Relaxed structures: P4/nmm CaHCl(001) on Cmcm Ta3N5(110)

4 cells of CaHCl(001) on 1 of Ta3N5(110), with [110] along [1-10]; the film is strained by +1.7% and −4.6% in the plane and +2.9% along its normal. The learned potential PET-MAD placed the film on the substrate, for up to three pairs of terminations. DFT then relaxed up to 6 Å on each side of the interface, with the rest of the substrate held and the rest of the film rigid, and the same atoms of each slab alone.

The interface (24 Ca, 24 Cl, 24 H, 70 N and 42 Ta atoms), relaxed in r2SCAN+rVV10:
184
Lattice="5.4743 0 0 0 10.272 0 0 0 60.48" pbc="T T F"
N 0.017 5.902 7.682
N 0.022 9.509 7.684
N 0.725 2.568 7.985
Ta 0.86 7.705 8.218
Ta 1.366 0.642 8.403
Ta 1.364 4.5 8.403
N 2.422 6.398 8.525
N 2.427 9.009 8.521
N 3.302 1.212 8.885
N 3.303 3.927 8.88
Ta 4.069 5.758 9.161
Ta 4.071 9.65 9.163
Ta 4.644 2.568 9.438
N 5.16 7.705 9.709
N 0.367 0.751 9.971
N 0.366 4.384 9.97
N 3.914 5.898 11.276
N 3.913 9.512 11.275
N 4.569 2.568 11.532
Ta 4.955 7.702 11.735
Ta 0.092 0.607 11.963
Ta 0.092 4.526 11.963
N 0.919 6.36 12.316
N 0.922 9.046 12.317
N 1.83 1.224 12.583
N 1.83 3.912 12.583
Ta 2.659 5.753 12.897
Ta 2.659 9.655 12.897
Ta 3.265 2.568 13.126
N 3.649 7.704 13.272
N 4.333 0.757 13.53
N 4.333 4.379 13.53
N 2.53 5.893 14.919
N 2.53 9.515 14.919
N 3.214 2.568 15.178
Ta 3.597 7.704 15.323
Ta 4.203 0.617 15.552
Ta 4.203 4.519 15.552
N 5.033 6.36 15.866
N 5.033 9.048 15.866
N 0.459 1.224 16.207
N 0.459 3.912 16.207
Ta 1.289 5.753 16.521
Ta 1.289 9.655 16.521
Ta 1.895 2.568 16.75
N 2.278 7.704 16.895
N 2.962 0.757 17.154
N 2.962 4.379 17.154
N 1.159 5.893 18.543
N 1.159 9.515 18.543
N 1.843 2.568 18.801
Ta 2.226 7.704 18.946
Ta 2.832 0.617 19.176
Ta 2.832 4.519 19.176
N 3.662 6.36 19.489
N 3.662 9.048 19.489
N 4.563 1.224 19.83
N 4.563 3.912 19.83
Ta 5.392 5.753 20.144
Ta 5.392 9.655 20.144
Ta 0.524 2.568 20.373
N 0.907 7.704 20.518
N 1.591 0.757 20.777
N 1.591 4.379 20.777
N 5.263 5.893 22.166
N 5.263 9.515 22.166
N 0.472 2.568 22.425
Ta 0.856 7.704 22.57
Ta 1.462 0.617 22.799
Ta 1.462 4.519 22.799
N 2.291 6.36 23.113
N 2.291 9.048 23.113
N 3.192 1.224 23.454
N 3.192 3.912 23.454
Ta 4.021 5.753 23.767
Ta 4.021 9.655 23.767
Ta 4.627 2.568 23.997
N 5.011 7.704 24.142
N 0.221 0.757 24.401
N 0.221 4.379 24.401
N 3.892 5.893 25.789
N 3.892 9.515 25.789
N 4.576 2.568 26.048
Ta 4.959 7.704 26.193
Ta 0.091 0.617 26.422
Ta 0.091 4.519 26.422
N 0.919 6.358 26.716
N 0.919 9.05 26.715
N 1.827 1.225 27.029
N 1.826 3.911 27.029
Ta 2.653 5.741 27.357
Ta 2.653 9.666 27.357
Ta 3.262 2.568 27.579
N 3.643 7.703 27.793
N 4.318 0.758 28.043
N 4.318 4.378 28.043
N 2.409 5.868 29.357
N 2.408 9.536 29.357
N 3.085 2.567 29.596
Ta 3.565 7.702 29.868
Ta 4.194 0.593 30.123
Ta 4.195 4.54 30.123
N 4.937 6.349 30.45
N 4.937 9.055 30.448
N 0.388 1.262 30.722
N 0.39 3.872 30.718
Ta 1.388 5.758 30.935
Ta 1.387 9.646 30.935
Ta 1.958 2.567 31.099
N 2.044 7.702 31.29
N 2.799 0.747 31.632
N 2.8 4.384 31.635
Cl 0.543 5.189 33.812
Cl 0.546 10.189 33.808
Cl 3.411 7.689 33.992
Cl 3.277 2.554 34.07
Ca 3.303 5.141 34.973
Ca 3.303 10.236 34.975
Ca 0.558 2.552 35.104
Ca 0.578 7.688 35.079
H 4.688 1.242 36.346
H 4.687 3.861 36.346
H 1.941 6.389 36.349
H 1.941 8.986 36.35
H 1.915 1.24 36.352
H 1.915 3.863 36.352
H 4.697 6.38 36.367
H 4.698 8.996 36.366
Ca 3.304 2.551 37.645
Ca 3.32 7.687 37.646
Ca 0.574 5.125 37.702
Ca 0.574 10.249 37.704
Cl 0.576 2.55 38.766
Cl 3.313 5.118 38.766
Cl 0.576 7.686 38.766
Cl 3.313 10.254 38.766
Cl 3.307 2.552 40.896
Cl 0.57 5.12 40.896
Cl 3.307 7.688 40.896
Cl 0.57 10.256 40.896
Ca 0.568 2.55 41.997
Ca 3.305 5.118 41.997
Ca 0.568 7.686 41.997
Ca 3.305 10.254 41.997
H 1.94 1.269 43.334
H 4.677 1.261 43.334
H 1.94 3.829 43.334
H 4.677 3.837 43.334
H 1.94 6.405 43.334
H 4.677 6.397 43.334
H 1.94 8.965 43.334
H 4.677 8.973 43.334
Ca 3.31 2.551 44.672
Ca 0.573 5.119 44.672
Ca 3.31 7.687 44.672
Ca 0.573 10.255 44.672
Cl 0.576 2.55 45.773
Cl 3.313 5.118 45.773
Cl 0.576 7.686 45.773
Cl 3.313 10.254 45.773
Cl 3.307 2.552 47.904
Cl 0.57 5.12 47.904
Cl 3.307 7.688 47.904
Cl 0.57 10.256 47.904
Ca 0.561 2.552 49.005
Ca 3.298 5.12 49.005
Ca 0.561 7.688 49.005
Ca 3.298 10.256 49.005
H 1.931 1.268 50.331
H 4.669 1.267 50.331
H 1.931 3.835 50.331
H 4.669 3.836 50.331
H 1.931 6.404 50.331
H 4.669 6.403 50.331
H 1.931 8.971 50.331
H 4.669 8.972 50.331
Ca 3.302 2.556 51.657
Ca 0.565 5.124 51.657
Ca 3.302 7.692 51.657
Ca 0.565 10.26 51.657
Cl 0.567 2.556 52.84
Cl 3.304 5.124 52.84
Cl 0.567 7.692 52.84
Cl 3.304 10.26 52.84

The strained slab of P4/nmm CaHCl(001) alone (24 Ca, 24 Cl and 24 H atoms), relaxed in r2SCAN+rVV10:
72
Lattice="5.4743 0 0 0 10.272 0 0 0 33.6" pbc="T T F"
Cl 3.326 2.547 7.295
Cl 0.587 5.115 7.296
Cl 3.329 7.684 7.295
Cl 0.595 10.252 7.295
Ca 0.59 2.548 8.478
Ca 3.328 5.117 8.479
Ca 0.587 7.684 8.478
Ca 3.323 10.252 8.481
H 1.958 1.262 9.805
H 4.694 1.258 9.803
H 1.959 3.828 9.804
H 4.695 3.829 9.803
H 1.957 6.396 9.802
H 4.695 6.396 9.805
H 1.956 8.964 9.804
H 4.693 8.965 9.805
Ca 3.328 2.545 11.131
Ca 0.59 5.113 11.127
Ca 3.327 7.681 11.131
Ca 0.59 10.249 11.129
Cl 0.593 2.545 12.231
Cl 3.33 5.112 12.231
Cl 0.593 7.681 12.231
Cl 3.33 10.248 12.231
Cl 3.324 2.546 14.361
Cl 0.587 5.114 14.361
Cl 3.324 7.682 14.361
Cl 0.587 10.25 14.361
Ca 0.585 2.544 15.462
Ca 3.322 5.112 15.462
Ca 0.585 7.681 15.462
Ca 3.322 10.248 15.462
H 1.957 1.263 16.799
H 4.694 1.255 16.799
H 1.957 3.823 16.799
H 4.694 3.831 16.799
H 1.957 6.399 16.799
H 4.694 6.391 16.799
H 1.957 8.959 16.799
H 4.694 8.967 16.799
Ca 3.327 2.545 18.137
Ca 0.59 5.113 18.137
Ca 3.327 7.681 18.137
Ca 0.59 10.249 18.137
Cl 0.593 2.545 19.238
Cl 3.33 5.112 19.238
Cl 0.593 7.681 19.238
Cl 3.33 10.248 19.238
Cl 3.324 2.546 21.369
Cl 0.587 5.114 21.369
Cl 3.324 7.682 21.369
Cl 0.587 10.25 21.369
Ca 0.578 2.546 22.47
Ca 3.315 5.114 22.47
Ca 0.578 7.682 22.47
Ca 3.315 10.25 22.47
H 1.948 1.262 23.796
H 4.686 1.261 23.796
H 1.948 3.829 23.796
H 4.686 3.83 23.796
H 1.948 6.398 23.796
H 4.686 6.397 23.796
H 1.948 8.965 23.796
H 4.686 8.966 23.796
Ca 3.319 2.55 25.122
Ca 0.582 5.118 25.122
Ca 3.319 7.686 25.122
Ca 0.582 10.254 25.122
Cl 0.584 2.55 26.305
Cl 3.321 5.118 26.305
Cl 0.584 7.686 26.305
Cl 3.321 10.254 26.305
